Relaxed point defects in In4Sn3O12 (P-1)

Each is one defect in a periodic cell, named by the atoms that it adds and removes. Nearby atoms may have rearranged, and its site needn't be the most stable one. Unless it was free, the lattice is the bulk crystal's, which may come from another functional.

O in place of one Sn atom (In24O73Sn17, charge +1, atomic moments summing to 0.9 μB), loosely relaxed in r2SCAN:
114
Lattice="-7.1883 6.1933 -0.009 2.0948 2.4185 -12.0969 -11.3367 -6.1997 -0.0059" pbc="T T T"
O -7.822 -1.336 -11.663
O -11.083 3.313 -11.705
O -4.887 3.348 -11.737
O -8.78 4.71 -11.728
O -10.017 -2.867 -11.61
O -2.619 4.929 -11.551
In -12.937 4.226 -11.477
In -6.695 4.289 -11.414
In -0.517 4.307 -11.419
Sn -10.92 1.316 -11.016
Sn -4.772 1.304 -10.975
O -6.859 1.669 -11.03
Sn -5.785 7.516 -10.954
O -0.703 1.522 -10.936
O -13.004 1.562 -10.905
O -10.609 -0.515 -10.166
O -4.39 -0.542 -10.181
O -5.447 5.666 -10.152
In -9.763 4.407 -9.863
In -8.756 -1.782 -9.842
O -9.585 2.223 -9.776
In -3.601 4.448 -9.787
O -15.761 2.198 -9.658
O -3.409 2.253 -9.731
O -6.447 -2.343 -9.448
O -1.23 3.846 -9.411
O -7.436 3.877 -9.438
Sn -7.673 1.849 -9.103
Sn -13.834 1.837 -9.033
Sn -1.49 1.839 -9.045
O -14.173 -0.15 -8.576
O -8.025 -0.121 -8.614
O -5.735 1.363 -8.647
O 0.431 1.374 -8.558
O -9.021 6.041 -8.614
O -11.933 1.369 -8.491
In -11.657 -0.78 -8.257
In -5.475 -0.803 -8.315
In -6.538 5.412 -8.228
O -10.832 4.201 -8.002
O -9.782 -1.983 -7.949
O -4.657 4.206 -7.949
O -8.466 2.271 -7.272
In -9.585 -3.931 -7.164
In -4.44 2.26 -7.21
O -14.578 2.062 -7.107
O -2.269 2.075 -7.142
In -10.617 2.277 -7.146
Sn -14.839 -0.693 -6.681
Sn -8.653 -0.669 -6.68
Sn -9.667 5.499 -6.688
O -12.811 -1.377 -6.575
O -6.633 -1.426 -6.64
O -4.317 0.18 -6.579
O -10.501 0.173 -6.512
O -7.672 4.86 -6.511
O -5.329 6.377 -6.543
O -11.129 -4.006 -5.564
O -5.896 2.265 -5.576
O -9.876 3.739 -5.607
O -8.76 -2.437 -5.509
O -3.602 3.735 -5.537
O -12.077 2.138 -5.39
Sn -7.835 2.906 -5.419
Sn -13.937 3.032 -5.423
Sn -1.619 3.038 -5.442
O -7.968 0.589 -5.261
In -5.947 0.091 -5.133
In -12.039 0.051 -4.955
O -14.207 0.266 -5.004
O -1.909 0.306 -4.938
In -6.876 6.293 -4.92
O -5.684 -1.796 -4.177
O -11.793 -1.848 -4.131
O -6.601 4.374 -4.118
In -9.882 -3.001 -3.798
In -10.864 3.276 -3.81
In -4.791 3.266 -3.847
O -16.872 1.031 -3.576
O -4.612 0.961 -3.582
O -14.546 2.468 -3.532
O -2.362 2.531 -3.524
O -8.646 2.788 -3.541
O -10.612 0.958 -3.357
Sn -14.97 0.536 -3.092
Sn -2.547 0.571 -2.986
O -5.783 0.456 -2.807
O -9.374 0.707 -2.768
O -15.127 -1.453 -2.669
O -8.8 -1.621 -2.572
O -2.974 -1.34 -2.577
O -12.996 0.19 -2.539
O -0.65 0.157 -2.404
In -6.684 -2.077 -2.279
In -12.835 -2.04 -2.262
In -7.625 4.131 -2.234
O -11.987 2.923 -1.954
O -11.031 -3.296 -1.932
O -5.741 2.971 -1.88
O -9.613 0.841 -1.395
O -15.774 0.782 -1.171
O -3.357 1.001 -1.151
Sn -10.675 -5.124 -1.1
Sn -11.799 1.074 -1.137
Sn -5.388 1.194 -0.915
In -9.665 -1.876 -0.663
In -3.56 -1.875 -0.597
In -15.853 -1.755 -0.623
O -11.544 -0.905 -0.525
O -5.444 -0.894 -0.479
O -7.545 -2.49 -0.392
O -13.77 -2.404 -0.443
O -8.638 3.723 -0.448
O -6.436 5.258 -0.421

O in place of one Sn atom (In24O73Sn17, charge -1, atomic moments summing to 0.9 μB), loosely relaxed in r2SCAN:
114
Lattice="-7.1883 6.1933 -0.009 2.0948 2.4185 -12.0969 -11.3367 -6.1997 -0.0059" pbc="T T T"
O -10.042 -2.895 -11.694
O -7.829 -1.394 -11.654
O -11.052 3.323 -11.698
O -4.852 3.365 -11.679
O -2.651 4.876 -11.699
O -8.861 4.875 -11.636
In -12.926 4.241 -11.454
In -0.563 4.248 -11.513
In -6.762 4.238 -11.439
Sn -10.9 1.304 -11.054
Sn -4.798 1.352 -10.956
O -0.673 1.564 -10.951
O -6.869 1.707 -11.025
Sn -5.764 7.521 -10.977
O -12.955 1.46 -10.88
O -10.622 -0.524 -10.247
O -4.496 -0.507 -10.171
O -5.46 5.659 -10.199
In -3.609 4.421 -9.893
In -9.83 4.453 -9.854
In -8.766 -1.76 -9.781
O -15.699 2.198 -9.737
O -9.648 2.218 -9.688
O -3.389 2.229 -9.73
O -1.316 3.863 -9.505
O -13.479 3.74 -9.435
O -7.483 3.875 -9.421
Sn -7.688 1.834 -9.082
Sn -1.464 1.86 -9.068
Sn -13.789 1.788 -9.029
O -7.723 -0.163 -8.929
O -14.186 -0.183 -8.638
O -1.852 -0.1 -8.607
O 0.453 1.371 -8.567
O -5.716 1.51 -8.642
In -11.656 -0.879 -8.328
In -5.686 -0.718 -8.304
O -11.902 1.223 -8.325
In -6.501 5.436 -8.285
O -9.982 -2.07 -8.11
O -10.82 4.257 -7.974
O -4.642 4.264 -7.974
In -9.573 -3.844 -7.153
O -8.457 2.189 -7.183
O -2.218 2.221 -7.176
In -10.586 2.343 -7.2
In -4.409 2.326 -7.221
O -14.545 1.995 -7.13
Sn -14.826 -0.592 -6.7
Sn -2.494 -0.65 -6.71
O -4.263 0.293 -6.612
O -7.663 4.896 -6.591
O -6.413 -1.371 -6.471
O -12.767 -1.221 -6.525
O -5.337 6.415 -6.53
O -10.185 0.191 -6.236
O -8.951 -0.349 -6.073
O -6.012 2.172 -5.588
O -3.632 3.776 -5.562
O -11.164 -3.977 -5.549
O -8.767 -2.71 -5.485
O -12.109 2.179 -5.537
Sn -7.795 3.123 -5.47
O -9.81 3.768 -5.535
Sn -6.773 -3.084 -5.446
Sn -1.613 3.138 -5.446
O -8.217 0.333 -5.067
In -5.767 0.072 -5.039
O -1.856 0.301 -4.996
O -14.257 0.282 -4.936
In -6.861 6.355 -4.927
In -12.127 0.171 -4.764
O -6.651 4.392 -4.17
O -11.787 -1.796 -4.133
O -5.597 -1.8 -4.063
In -4.777 3.178 -3.857
In -9.931 -3.021 -3.823
In -10.96 3.203 -3.829
O -4.506 1.03 -3.63
O -8.397 2.515 -3.554
O -16.89 1.019 -3.5
O -10.7 1.056 -3.501
O -2.257 2.56 -3.535
O -14.515 2.524 -3.449
Sn -2.604 0.566 -3.084
Sn -14.97 0.57 -3.025
Sn -8.811 0.59 -2.961
O -15.187 -1.455 -2.691
O -9.019 -1.421 -2.663
O -9.991 4.741 -2.684
O -13.007 0.183 -2.462
O -6.863 0.218 -2.5
O -0.682 0.198 -2.437
In -12.819 -2.036 -2.273
In -7.667 4.175 -2.255
In -6.64 -2.012 -2.217
O -5.824 2.928 -1.968
O -10.97 -3.269 -1.921
O -11.972 2.945 -1.908
O -3.433 0.848 -1.207
Sn -10.664 -5.131 -1.118
O -15.75 0.769 -1.123
O -9.608 0.914 -1.14
Sn -11.689 1.106 -1.117
Sn -5.518 1.096 -1.137
In -9.7 -1.882 -0.602
In -15.859 -1.82 -0.64
In -3.524 -1.828 -0.624
O -13.78 -2.451 -0.503
O -11.561 -0.923 -0.497
O -5.437 -0.923 -0.495
O -8.631 3.734 -0.459
O -6.424 5.238 -0.489
O -7.631 -2.455 -0.437

O in place of one Sn atom (In24O73Sn17, charge -3, atomic moments summing to 0.9 μB), loosely relaxed in r2SCAN:
114
Lattice="-7.1883 6.1933 -0.009 2.0948 2.4185 -12.0969 -11.3367 -6.1997 -0.0059" pbc="T T T"
O -10.029 -2.893 -11.69
O -7.819 -1.375 -11.686
O -11.028 3.323 -11.738
O -2.64 4.893 -11.668
O -4.805 3.374 -11.561
O -8.825 4.847 -11.645
In -12.909 4.24 -11.486
In -0.549 4.247 -11.495
In -6.734 4.222 -11.45
Sn -10.898 1.315 -11.072
O -12.963 1.486 -10.953
O -6.833 1.687 -11.032
Sn -5.759 7.507 -10.97
Sn -4.766 1.334 -10.918
O -0.658 1.576 -10.933
O -10.614 -0.514 -10.264
O -4.457 -0.542 -10.175
O -5.454 5.657 -10.183
In -9.787 4.423 -9.855
In -3.602 4.403 -9.873
In -8.744 -1.759 -9.799
O -15.678 2.183 -9.777
O -9.6 2.212 -9.759
O -3.373 2.192 -9.647
O -13.493 3.739 -9.478
O -1.316 3.851 -9.503
O -7.453 3.857 -9.439
Sn -13.785 1.778 -9.08
Sn -7.666 1.807 -9.092
O -7.692 -0.186 -8.957
Sn -1.434 1.843 -9.039
O -14.149 -0.197 -8.674
O -5.687 1.471 -8.668
O 0.468 1.315 -8.554
O -9.026 6.063 -8.591
O -11.896 1.277 -8.471
In -11.635 -0.857 -8.347
In -5.642 -0.753 -8.311
O -10.049 -2.201 -8.243
In -6.502 5.383 -8.247
O -10.802 4.203 -7.987
O -4.613 4.261 -7.971
In -4.357 2.303 -7.258
O -14.515 1.922 -7.158
O -8.431 2.248 -7.245
O -2.186 2.227 -7.16
In -10.588 2.286 -7.195
In -9.561 -3.867 -7.147
O -9.972 0.153 -6.892
Sn -14.788 -0.555 -6.717
Sn -9.662 5.452 -6.691
O -4.24 0.246 -6.631
O -6.384 -1.429 -6.51
O -12.742 -1.191 -6.549
O -7.654 4.836 -6.545
O -5.322 6.396 -6.518
O -10.196 -0.36 -5.661
O -5.858 2.307 -5.692
O -3.565 3.844 -5.55
O -11.175 -3.997 -5.545
Sn -6.751 -3.108 -5.453
O -8.73 -2.797 -5.521
O -12.085 2.162 -5.534
O -9.799 3.676 -5.529
Sn -7.789 2.897 -5.388
Sn -1.601 3.168 -5.445
In -5.851 0.103 -5.09
O -1.869 0.244 -4.974
O -14.239 0.324 -4.942
O -7.856 0.776 -4.857
In -6.874 6.296 -4.933
In -12.124 0.187 -4.701
O -11.824 -1.818 -4.111
O -5.606 -1.786 -4.077
O -6.644 4.342 -4.139
In -9.911 -2.998 -3.867
In -4.764 3.176 -3.894
In -10.928 3.23 -3.787
O -4.547 1.028 -3.655
O -16.899 1.007 -3.522
O -2.277 2.549 -3.542
O -10.722 1.076 -3.38
O -14.502 2.523 -3.426
O -8.573 2.694 -3.358
Sn -2.647 0.575 -3.092
Sn -14.978 0.572 -3.042
Sn -8.726 0.642 -3.027
O -15.189 -1.455 -2.702
O -8.988 -1.403 -2.717
O -10.09 4.812 -2.62
O -13.021 0.167 -2.461
O -0.705 0.218 -2.43
In -12.819 -2.058 -2.268
O -6.874 0.185 -2.256
In -6.628 -1.998 -2.223
In -7.637 4.221 -2.221
O -10.947 -3.26 -1.95
O -5.799 2.92 -1.946
O -11.984 2.958 -1.878
O -3.431 0.914 -1.203
Sn -11.629 1.087 -1.173
Sn -10.665 -5.112 -1.129
O -15.755 0.781 -1.145
O -9.547 0.844 -1.129
Sn -5.499 1.105 -1.066
In -15.86 -1.838 -0.667
In -3.519 -1.85 -0.59
In -9.66 -1.836 -0.647
O -13.776 -2.468 -0.508
O -11.555 -0.942 -0.531
O -6.421 5.248 -0.506
O -7.604 -2.455 -0.437
O -5.382 -0.913 -0.374
O -8.62 3.748 -0.433

O in place of one In atom (In23O73Sn18, charge +1, atomic moments summing to 1.7 μB), loosely relaxed in r2SCAN:
114
Lattice="-7.1883 6.1933 -0.009 2.0948 2.4185 -12.0969 -11.3367 -6.1997 -0.0059" pbc="T T T"
O -10.004 -2.844 -11.715
O -7.786 -1.338 -11.706
O -2.664 4.878 -11.67
O -10.992 3.345 -11.59
O -4.865 3.365 -11.596
O -8.8 4.904 -11.648
In -12.888 4.248 -11.482
In -0.566 4.243 -11.488
In -6.748 4.267 -11.468
Sn -5.723 7.539 -11.101
Sn -10.919 1.296 -10.988
Sn -4.761 1.298 -11.013
O -12.999 1.557 -10.961
O -6.84 1.48 -10.916
O -0.606 1.556 -10.826
O -4.376 -0.524 -10.165
O -10.666 -0.57 -10.128
O -5.55 5.754 -10.11
In -8.793 -1.812 -9.96
In -9.707 4.405 -9.859
In -3.659 4.432 -9.893
O -15.729 2.243 -9.817
O -9.603 2.152 -9.642
O -3.501 2.159 -9.614
O -1.374 3.87 -9.477
O -6.404 -2.328 -9.432
O -7.447 3.773 -9.435
Sn -7.689 1.745 -9.054
Sn -13.868 1.857 -9.123
Sn -1.571 1.89 -9.049
O -8.208 -0.282 -8.599
O -14.197 -0.126 -8.635
O -11.966 1.424 -8.551
O -8.743 6.085 -8.554
O -5.838 1.263 -8.442
O 0.538 1.76 -8.416
In -5.392 -0.825 -8.272
In -11.859 -0.722 -8.321
In -6.494 5.322 -8.219
O -10.076 -2.33 -8.088
O -10.683 4.215 -7.988
O -4.614 4.175 -8.015
O -10.118 -3.607 -7.589
In -10.583 2.237 -7.196
In -4.41 2.255 -7.208
O -8.411 1.906 -7.085
O -14.434 1.985 -7.065
O -2.219 2.129 -7.131
Sn -14.888 -0.634 -6.68
Sn -9.586 5.47 -6.657
O -12.878 -1.297 -6.588
O -6.579 -1.263 -6.574
Sn -8.579 -0.513 -6.6
O -10.513 0.078 -6.638
O -4.213 0.167 -6.562
O -7.665 4.694 -6.581
O -5.409 6.271 -6.578
O -8.725 -2.287 -5.564
O -12.18 2.233 -5.632
O -5.9 2.212 -5.576
O -9.793 3.641 -5.552
O -3.621 3.744 -5.554
O -11.195 -3.984 -5.376
Sn -6.796 -3.023 -5.405
Sn -7.76 2.99 -5.386
Sn -1.623 3.121 -5.405
In -12.042 0.159 -4.951
O -1.817 0.231 -4.959
O -14.221 0.298 -4.964
In -5.744 0.148 -4.943
O -7.93 0.412 -4.917
In -6.804 6.358 -4.915
O -6.603 4.385 -4.157
O -5.592 -1.791 -4.134
O -11.845 -1.748 -4.148
In -9.937 -2.984 -3.932
In -10.924 3.193 -3.818
In -4.725 3.203 -3.831
O -10.628 1.069 -3.678
O -7.422 -3.613 -3.525
O -16.854 1.031 -3.459
O -4.511 1.026 -3.511
O -2.302 2.564 -3.487
O -8.386 2.564 -3.445
Sn -14.913 0.584 -3.051
Sn -2.582 0.569 -3.057
Sn -8.761 0.581 -3.021
O -15.125 -1.43 -2.671
O -8.998 -1.433 -2.699
O -10.008 4.751 -2.671
O -12.978 0.23 -2.419
O -0.663 0.209 -2.448
In -12.81 -2.006 -2.253
In -6.641 -2.01 -2.253
O -6.855 0.177 -2.341
In -7.609 4.208 -2.265
O -10.961 -3.221 -1.968
O -11.98 2.945 -1.916
O -5.776 2.941 -1.938
Sn -10.596 -5.085 -1.232
O -15.688 0.838 -1.152
O -9.614 0.848 -1.159
O -3.393 0.793 -1.137
Sn -11.691 1.107 -1.075
Sn -5.481 1.101 -1.119
In -15.83 -1.826 -0.661
In -9.689 -1.84 -0.668
In -3.494 -1.783 -0.621
O -7.581 -2.445 -0.455
O -8.6 3.778 -0.459
O -6.378 5.282 -0.548
O -13.748 -2.465 -0.442
O -11.569 -0.924 -0.431
O -5.37 -0.895 -0.389

O in place of one In atom (In23O73Sn18, charge -1), loosely relaxed in r2SCAN:
114
Lattice="-7.1883 6.1933 -0.009 2.0948 2.4185 -12.0969 -11.3367 -6.1997 -0.0059" pbc="T T T"
O -10.029 -2.859 -11.727
O -7.801 -1.339 -11.675
O -2.666 4.876 -11.684
O -4.854 3.348 -11.63
O -10.992 3.356 -11.59
O -8.797 4.891 -11.646
In -12.902 4.228 -11.455
In -6.73 4.271 -11.459
In -0.564 4.264 -11.504
Sn -5.73 7.537 -11.066
Sn -10.923 1.315 -10.954
Sn -4.742 1.301 -11.023
O -6.821 1.486 -10.895
O -0.636 1.495 -10.869
O -12.992 1.588 -10.943
O -10.628 -0.56 -10.175
O -4.39 -0.521 -10.163
O -5.52 5.723 -10.144
In -8.778 -1.832 -9.908
O -15.637 2.227 -9.923
In -3.636 4.421 -9.888
In -9.71 4.425 -9.848
O -9.557 2.203 -9.672
O -3.462 2.174 -9.655
O -1.334 3.872 -9.503
O -6.396 -2.326 -9.4
O -7.404 3.815 -9.422
Sn -13.845 1.842 -9.035
Sn -7.663 1.788 -9.025
Sn -1.521 1.896 -9.042
O -14.159 -0.163 -8.699
O -8.19 -0.225 -8.577
O -11.882 1.384 -8.601
O 0.537 1.751 -8.587
O -8.834 6.085 -8.565
O -5.806 1.297 -8.43
In -11.767 -0.77 -8.319
In -5.41 -0.806 -8.257
In -6.46 5.415 -8.222
O -10.014 -2.244 -8.137
O -10.721 4.214 -7.977
O -4.601 4.218 -8.006
O -10.198 -3.59 -7.602
In -10.577 2.235 -7.188
In -4.406 2.305 -7.176
O -14.411 1.845 -7.081
O -8.413 2.027 -7.107
O -2.228 2.147 -7.131
Sn -14.856 -0.476 -6.711
Sn -9.616 5.48 -6.656
O -6.601 -1.351 -6.593
O -12.863 -1.255 -6.588
Sn -8.608 -0.661 -6.615
O -10.477 0.093 -6.599
O -7.666 4.766 -6.589
O -5.418 6.284 -6.552
O -4.245 0.179 -6.546
O -12.099 2.229 -5.575
O -5.917 2.21 -5.56
O -3.628 3.796 -5.553
O -8.729 -2.354 -5.52
Sn -14.003 3.015 -5.487
O -9.782 3.68 -5.533
Sn -7.761 3.036 -5.409
Sn -1.641 3.161 -5.409
O -11.264 -3.994 -5.285
O -7.968 0.363 -4.961
In -5.794 0.12 -4.946
In -12.018 0.166 -4.948
O -1.843 0.211 -4.947
O -14.19 0.294 -4.908
In -6.812 6.369 -4.936
O -5.63 -1.819 -4.158
O -6.619 4.398 -4.158
O -11.844 -1.732 -4.125
In -9.949 -3.017 -3.909
In -10.958 3.19 -3.834
In -4.726 3.209 -3.838
O -10.652 1.051 -3.596
O -7.418 -3.641 -3.52
O -16.86 1.013 -3.452
O -4.528 1.017 -3.524
O -8.377 2.545 -3.476
O -2.332 2.58 -3.478
Sn -2.594 0.576 -3.064
Sn -14.927 0.575 -3.023
Sn -8.764 0.566 -3.041
O -9.011 -1.448 -2.684
O -10.015 4.745 -2.679
O -15.149 -1.434 -2.646
O -13.004 0.221 -2.359
O -6.856 0.172 -2.379
O -0.688 0.209 -2.431
In -6.65 -2.029 -2.275
In -7.632 4.202 -2.277
In -12.818 -1.999 -2.24
O -10.973 -3.228 -1.944
O -11.98 2.939 -1.91
O -5.788 2.938 -1.949
Sn -10.625 -5.092 -1.2
O -15.716 0.845 -1.133
O -9.585 0.844 -1.148
O -3.406 0.799 -1.147
Sn -11.669 1.098 -1.072
Sn -5.489 1.098 -1.141
In -15.847 -1.811 -0.629
In -9.685 -1.844 -0.64
In -3.496 -1.801 -0.627
O -6.407 5.271 -0.562
O -7.585 -2.462 -0.457
O -8.592 3.758 -0.472
O -13.766 -2.447 -0.442
O -11.562 -0.927 -0.416
O -5.386 -0.915 -0.441

O in place of one In atom (In23O73Sn18, charge -3), loosely relaxed in r2SCAN:
114
Lattice="-7.1883 6.1933 -0.009 2.0948 2.4185 -12.0969 -11.3367 -6.1997 -0.0059" pbc="T T T"
O -10.008 -2.872 -11.683
O -7.791 -1.335 -11.65
O -4.854 3.29 -11.702
O -2.666 4.848 -11.717
O -11.005 3.331 -11.574
O -8.816 4.863 -11.626
In -6.715 4.237 -11.467
In -0.578 4.171 -11.522
In -12.909 4.212 -11.435
O -0.759 1.702 -11.081
Sn -4.735 1.301 -11.006
Sn -10.92 1.28 -10.928
O -12.985 1.546 -10.93
O -6.822 1.557 -10.927
Sn -5.826 7.492 -10.918
O -5.379 5.584 -10.271
O -4.451 -0.541 -10.17
O -10.592 -0.589 -10.134
O -15.609 2.21 -9.96
In -8.761 -1.822 -9.879
In -3.584 4.381 -9.891
In -9.764 4.417 -9.829
O -9.558 2.197 -9.658
O -3.407 2.167 -9.704
O -1.377 3.866 -9.535
O -6.392 -2.354 -9.387
O -7.418 3.863 -9.427
Sn -1.421 1.855 -9.075
Sn -13.864 1.834 -9.028
Sn -7.632 1.838 -9.03
O 0.492 1.233 -8.931
O -14.147 -0.169 -8.69
O -7.981 -0.152 -8.586
O -1.912 -0.105 -8.579
O -11.887 1.377 -8.606
O -5.724 1.383 -8.517
In -11.813 -0.767 -8.323
In -5.487 -0.764 -8.263
In -6.401 5.441 -8.256
O -10.81 4.181 -7.959
O -4.573 4.225 -8.001
O -9.324 -2.271 -7.891
O -10.761 -2.431 -7.599
In -10.563 2.227 -7.192
O -2.172 2.186 -7.162
In -4.361 2.316 -7.181
O -8.399 2.129 -7.14
O -14.387 1.799 -7.042
Sn -14.846 -0.455 -6.686
Sn -9.659 5.474 -6.684
O -6.593 -1.397 -6.572
Sn -8.616 -0.756 -6.64
O -10.433 0.149 -6.579
O -4.282 0.197 -6.555
O -7.68 4.821 -6.625
O -12.902 -1.187 -6.534
O -5.398 6.244 -6.49
O -12.095 2.225 -5.558
O -5.93 2.232 -5.59
O -9.788 3.697 -5.532
O -3.608 3.779 -5.545
Sn -14.003 2.977 -5.429
Sn -7.763 3.08 -5.427
Sn -1.594 3.176 -5.438
O -11.232 -4.011 -5.258
O -8.652 -2.329 -5.312
In -5.831 0.108 -4.961
In -11.997 0.154 -4.963
O -1.862 0.223 -4.981
O -7.987 0.38 -5.011
O -14.188 0.327 -4.86
In -6.82 6.357 -4.938
O -5.619 -1.827 -4.133
O -11.833 -1.737 -4.111
O -6.638 4.4 -4.149
In -9.96 -3.037 -3.857
In -10.951 3.178 -3.835
In -4.733 3.198 -3.85
O -10.66 1.035 -3.6
O -4.519 1.02 -3.612
O -8.395 2.553 -3.488
O -2.306 2.577 -3.503
O -16.857 0.988 -3.414
O -14.544 2.515 -3.434
Sn -8.768 0.561 -3.072
Sn -2.603 0.572 -3.102
Sn -14.922 0.556 -2.972
O -10.028 4.746 -2.693
O -15.155 -1.461 -2.628
O -9.024 -1.44 -2.636
O -6.851 0.181 -2.445
O -0.707 0.207 -2.432
In -6.643 -2.021 -2.25
O -13.006 0.169 -2.307
In -12.83 -2.04 -2.228
In -7.645 4.197 -2.238
O -5.811 2.917 -1.978
O -10.982 -3.265 -1.909
O -11.966 2.9 -1.91
Sn -10.65 -5.143 -1.152
O -9.589 0.866 -1.173
O -3.436 0.875 -1.242
Sn -5.505 1.088 -1.157
O -15.733 0.795 -1.084
Sn -11.666 1.075 -1.045
In -3.517 -1.847 -0.658
In -9.682 -1.86 -0.617
In -15.867 -1.836 -0.602
O -6.445 5.224 -0.559
O -5.41 -0.948 -0.518
O -13.755 -2.483 -0.415
O -7.59 -2.477 -0.443
O -11.548 -0.939 -0.378
O -8.641 3.739 -0.447

O in place of one In atom (In23O73Sn18, charge -5), loosely relaxed in r2SCAN:
114
Lattice="-7.1883 6.1933 -0.009 2.0948 2.4185 -12.0969 -11.3367 -6.1997 -0.0059" pbc="T T T"
O -15.433 1.676 -11.774
O -10.923 3.416 -11.663
O -4.902 3.379 -11.687
O -2.67 4.918 -11.695
O -10.074 -2.814 -11.555
O -7.742 -1.402 -11.558
O -8.795 4.994 -11.647
In -0.583 4.331 -11.546
In -6.732 4.406 -11.52
In -12.864 4.216 -11.441
Sn -10.869 1.357 -11.11
Sn -4.794 1.324 -11.047
O -6.871 1.486 -10.963
O -0.751 1.609 -10.961
O -12.9 1.679 -10.924
Sn -5.826 7.621 -10.786
O -10.63 -0.457 -10.211
O -4.437 -0.493 -10.154
O -5.514 5.687 -10.174
In -9.767 4.439 -9.894
In -3.645 4.449 -9.913
In -8.828 -1.745 -9.841
O -3.459 2.247 -9.762
O -9.623 2.207 -9.681
O -7.452 3.848 -9.499
O -1.292 3.902 -9.494
O -6.361 -2.329 -9.375
O -15.844 2.331 -9.337
Sn -7.68 1.835 -9.091
Sn -13.854 1.875 -9.062
Sn -1.541 1.892 -9.079
O -14.261 -0.105 -8.724
O 0.402 1.408 -8.666
O -8.047 -0.144 -8.58
O -1.885 -0.09 -8.634
O -5.777 1.392 -8.534
O -11.991 1.367 -8.437
In -11.682 -0.735 -8.318
In -5.475 -0.748 -8.258
In -6.519 5.434 -8.281
O -9.913 -1.924 -7.962
O -10.791 4.215 -7.995
O -4.647 4.234 -8.028
O -8.437 2.111 -7.173
O -2.327 2.172 -7.199
In -10.608 2.278 -7.168
In -4.451 2.326 -7.178
In -9.591 -3.883 -7.12
O -14.537 1.965 -7.072
O -12.875 -1.291 -6.706
Sn -14.837 -0.565 -6.731
O -7.738 4.783 -6.734
Sn -9.66 5.525 -6.718
O -6.617 -1.312 -6.576
Sn -8.685 -0.713 -6.643
O -4.295 0.203 -6.565
O -5.369 6.376 -6.638
O -10.48 0.22 -6.5
O -11.307 -4.095 -5.897
O -8.756 -2.462 -5.61
O -5.981 2.229 -5.635
O -12.127 2.275 -5.563
O -9.819 3.731 -5.557
O -3.652 3.806 -5.602
Sn -7.799 3.11 -5.483
Sn -1.581 3.179 -5.491
Sn -6.828 -3.13 -5.398
O -1.834 0.204 -5.002
O -14.15 0.291 -5.009
O -8.031 0.344 -4.994
In -12.017 0.181 -4.892
In -5.864 0.179 -4.944
In -6.831 6.523 -4.762
O -6.659 4.431 -4.348
O -11.903 -1.755 -4.25
O -5.615 -1.724 -4.151
O -16.626 1.227 -3.881
In -10.998 3.233 -3.851
In -4.76 3.32 -3.855
O -4.501 1.145 -3.682
O -10.66 1.101 -3.558
O -2.221 2.527 -3.637
O -14.243 2.475 -3.487
O -8.366 2.592 -3.534
Sn -14.955 0.575 -3.087
Sn -2.648 0.606 -3.142
Sn -8.745 0.603 -3.05
O -14.896 -1.49 -2.775
O -10.051 4.787 -2.732
O -8.867 -1.34 -2.553
O -6.77 0.282 -2.505
O -12.951 0.198 -2.422
O -0.807 0.318 -2.444
In -12.739 -2.083 -2.343
In -6.73 -1.985 -2.293
In -7.602 4.29 -2.34
O -5.86 5.485 -2.107
O -5.791 2.933 -1.972
O -11.955 3.017 -1.91
O -11.102 -3.349 -1.687
O -3.447 0.877 -1.22
O -15.61 1.018 -1.191
Sn -11.635 1.143 -1.189
O -9.557 1.087 -1.209
Sn -10.6 -5.231 -1.094
Sn -5.511 1.131 -1.133
In -9.701 -2.023 -0.729
In -15.929 -1.701 -0.708
In -3.494 -1.744 -0.675
O -13.796 -2.371 -0.494
O -11.462 -0.857 -0.461
O -5.421 -0.873 -0.48
O -8.531 3.941 -0.479
O -7.553 -2.471 -0.428
